Relaxed structures from a DFT study of SO2 adsorbed on bare NiSi(010), in the setting Pnma, whose b is the shortest axis

They can include metastable forms and reference structures, such as a clean host or a free molecule. Learned potentials proposed many of the starting structures, and made any amorphous part.

A slab (Ni40O2SSi40), relaxed in r2SCAN+rVV10 with the first 32 atoms held:
83
Lattice="10.1792 0 0 0 11.0949 0 0 0 24" pbc="T T F"
Si 4.181 0.468 5
Si 9.271 0.468 5
Si 1.636 2.305 5
Si 6.726 2.305 5
Ni 5.048 3.819 5
Ni 10.138 3.819 5
Ni 2.503 4.502 5
Ni 7.593 4.502 5
Si 4.181 6.016 5
Si 9.271 6.016 5
Si 1.636 7.853 5
Si 6.726 7.853 5
Ni 5.048 9.367 5
Ni 10.138 9.367 5
Ni 2.503 10.049 5
Ni 7.593 10.049 5
Ni 2.586 1.046 6.674
Ni 7.676 1.046 6.674
Ni 0.041 1.728 6.674
Ni 5.131 1.728 6.674
Si 3.453 3.242 6.674
Si 8.543 3.242 6.674
Si 0.908 5.079 6.674
Si 5.998 5.079 6.674
Ni 2.586 6.593 6.674
Ni 7.676 6.593 6.674
Ni 0.041 7.276 6.674
Ni 5.131 7.276 6.674
Si 3.453 8.79 6.674
Si 8.543 8.79 6.674
Si 0.908 10.627 6.674
Si 5.998 10.627 6.674
Si 1.632 2.296 8.348
Ni 10.122 3.785 8.349
Ni 2.491 4.487 8.328
Si 4.179 5.978 8.295
Si 9.263 5.957 8.297
Si 1.627 7.907 8.298
Si 6.72 7.91 8.287
Ni 5.036 9.399 8.346
Ni 2.503 10.085 8.327
Ni 7.584 10.083 8.332
Si 4.194 0.499 8.374
Si 9.271 0.493 8.355
Si 6.714 2.276 8.364
Ni 5.041 3.791 8.356
Ni 7.576 4.463 8.382
Ni 10.114 9.401 8.383
Ni 2.588 6.612 9.891
Ni 7.66 6.612 9.899
Ni 0.019 7.255 9.897
Ni 5.128 7.286 9.905
Si 3.476 3.261 10.045
Si 0.908 5.114 9.976
Si 5.963 5.137 9.979
Si 3.439 8.77 9.981
Si 8.48 8.775 10.008
Si 0.968 10.632 10.038
Ni 2.586 1.082 10.054
Ni 7.69 1.058 10.057
Ni 0.049 1.705 10.076
Ni 5.132 1.693 10.127
Si 8.551 3.209 10.09
Si 6.043 10.601 10.076
Ni 10.128 9.253 11.427
Ni 4.994 3.948 11.55
Ni 10.103 3.923 11.548
Ni 2.495 4.633 11.52
Ni 7.532 4.584 11.488
Ni 5.005 9.261 11.547
Si 4.146 0.269 11.605
Si 9.342 0.268 11.624
Si 1.659 2.526 11.607
Si 9.279 6.038 11.596
Si 1.666 7.781 11.617
Si 6.758 7.827 11.62
Ni 2.449 9.932 11.58
Si 6.678 2.444 11.689
Si 4.222 6.109 11.656
Ni 7.551 9.993 11.699
O 9.166 0.817 13.247
O 6.809 1.617 13.193
S 7.633 0.262 13.48

A slab (Ni40O2SSi40), relaxed in rev-vdW-DF2 with the first 32 atoms held:
83
Lattice="10.2708 0 0 0 11.1947 0 0 0 24.216" pbc="T T F"
Si 4.219 0.472 5.045
Si 9.354 0.472 5.045
Si 1.651 2.326 5.045
Si 6.787 2.326 5.045
Ni 5.093 3.853 5.045
Ni 10.229 3.853 5.045
Ni 2.526 4.543 5.045
Ni 7.661 4.543 5.045
Si 4.219 6.07 5.045
Si 9.354 6.07 5.045
Si 1.651 7.924 5.045
Si 6.787 7.924 5.045
Ni 5.093 9.451 5.045
Ni 10.229 9.451 5.045
Ni 2.526 10.139 5.045
Ni 7.661 10.139 5.045
Ni 2.609 1.055 6.734
Ni 7.745 1.055 6.734
Ni 0.041 1.744 6.734
Ni 5.177 1.744 6.734
Si 3.484 3.271 6.734
Si 8.62 3.271 6.734
Si 0.916 5.125 6.734
Si 6.052 5.125 6.734
Ni 2.609 6.652 6.734
Ni 7.745 6.652 6.734
Ni 0.041 7.341 6.734
Ni 5.177 7.341 6.734
Si 3.484 8.869 6.734
Si 8.62 8.869 6.734
Si 0.916 10.723 6.734
Si 6.052 10.723 6.734
Si 4.23 5.945 8.306
Si 9.313 5.963 8.311
Si 6.779 8.02 8.332
Si 1.63 8.053 8.288
Si 4.188 0.522 8.438
Ni 5.084 3.788 8.414
Ni 10.21 3.784 8.435
Ni 2.499 4.468 8.424
Ni 7.622 4.463 8.445
Ni 5.077 9.513 8.449
Ni 10.197 9.537 8.422
Ni 2.504 10.207 8.436
Ni 7.652 10.207 8.429
Si 9.341 0.567 8.501
Si 1.623 2.246 8.477
Si 6.785 2.255 8.459
Ni 2.611 6.68 9.754
Ni 0.026 7.333 9.802
Ni 7.71 6.656 9.882
Ni 5.181 7.287 9.868
Si 0.884 5.212 9.985
Si 3.475 8.784 10.007
Si 8.594 8.815 10.024
Ni 5.172 1.712 10.134
Si 5.988 5.099 10.119
Si 3.517 3.323 10.183
Si 8.707 3.316 10.204
Si 0.967 10.679 10.216
Si 6.085 10.708 10.214
Ni 2.608 1.11 10.261
Ni 7.742 1.097 10.277
Ni 0.052 1.689 10.36
Ni 2.473 4.94 11.548
Ni 7.674 4.796 11.612
Ni 10.22 9.127 11.603
Ni 5.056 9.208 11.58
Si 6.788 2.683 11.677
Ni 10.204 4.147 11.687
Si 4.321 6.259 11.738
Si 9.432 6.356 11.725
Si 1.738 7.619 11.692
Si 6.834 7.712 11.734
Ni 2.486 9.856 11.662
Ni 7.606 9.902 11.688
Si 9.35 0.105 11.774
Si 4.188 0.185 11.755
Si 1.686 2.718 11.79
Ni 4.92 3.929 11.879
O 4.527 1.022 13.231
O 2.427 2.402 13.334
S 4.051 2.568 13.523

A slab (Ni40O2SSi40), relaxed in vdW-DF2 with the first 32 atoms held:
83
Lattice="10.5823 0 0 0 11.5342 0 0 0 24.9504" pbc="T T F"
Si 4.347 0.486 5.198
Si 9.638 0.486 5.198
Si 1.701 2.396 5.198
Si 6.992 2.396 5.198
Ni 5.248 3.97 5.198
Ni 10.54 3.97 5.198
Ni 2.602 4.68 5.198
Ni 7.894 4.68 5.198
Si 4.347 6.254 5.198
Si 9.638 6.254 5.198
Si 1.701 8.164 5.198
Si 6.992 8.164 5.198
Ni 5.248 9.738 5.198
Ni 10.54 9.738 5.198
Ni 2.602 10.447 5.198
Ni 7.894 10.447 5.198
Ni 2.688 1.087 6.938
Ni 7.98 1.087 6.938
Ni 0.043 1.796 6.938
Ni 5.334 1.796 6.938
Si 3.59 3.37 6.938
Si 8.881 3.37 6.938
Si 0.944 5.28 6.938
Si 6.236 5.28 6.938
Ni 2.688 6.854 6.938
Ni 7.98 6.854 6.938
Ni 0.043 7.564 6.938
Ni 5.334 7.564 6.938
Si 3.59 9.138 6.938
Si 8.881 9.138 6.938
Si 0.944 11.048 6.938
Si 6.236 11.048 6.938
Si 4.306 0.471 8.63
Si 6.974 2.398 8.648
Si 4.331 6.189 8.611
Si 9.571 6.212 8.611
Si 1.66 8.228 8.591
Si 6.968 8.201 8.639
Si 9.623 0.51 8.695
Si 1.671 2.382 8.68
Ni 5.26 3.977 8.652
Ni 10.54 3.966 8.659
Ni 2.603 4.625 8.681
Ni 7.881 4.62 8.684
Ni 5.26 9.785 8.705
Ni 10.535 9.798 8.662
Ni 2.603 10.446 8.663
Ni 7.908 10.444 8.655
Ni 2.652 6.907 10.223
Ni 5.331 1.736 10.326
Si 0.894 5.385 10.293
Ni 5.31 7.483 10.313
Ni 10.57 7.537 10.265
Si 3.587 9.036 10.323
Ni 7.979 1.151 10.433
Si 3.662 3.334 10.405
Si 8.956 3.337 10.415
Ni 7.919 6.891 10.357
Si 8.871 9.086 10.358
Si 0.986 11.095 10.422
Si 6.294 11.104 10.44
Ni 2.691 1.161 10.483
Si 6.184 5.268 10.468
Ni 0.05 1.724 10.553
Ni 2.558 4.824 11.719
Ni 5.219 9.67 11.815
Ni 10.538 4.096 11.911
Ni 7.921 4.728 11.887
Ni 10.531 9.683 11.872
Ni 2.565 10.304 11.881
Ni 7.88 10.366 11.945
Si 4.319 0.254 12.027
Si 7 2.639 11.976
Si 1.684 8.152 12.036
Si 9.629 0.283 12.136
Si 1.748 2.681 12.107
Si 4.317 6.229 12.067
Si 9.669 6.243 12.075
Si 6.98 8.223 12.069
Ni 5.1 3.951 12.163
O 4.636 1.006 13.561
O 2.465 2.377 13.684
S 4.114 2.551 13.931
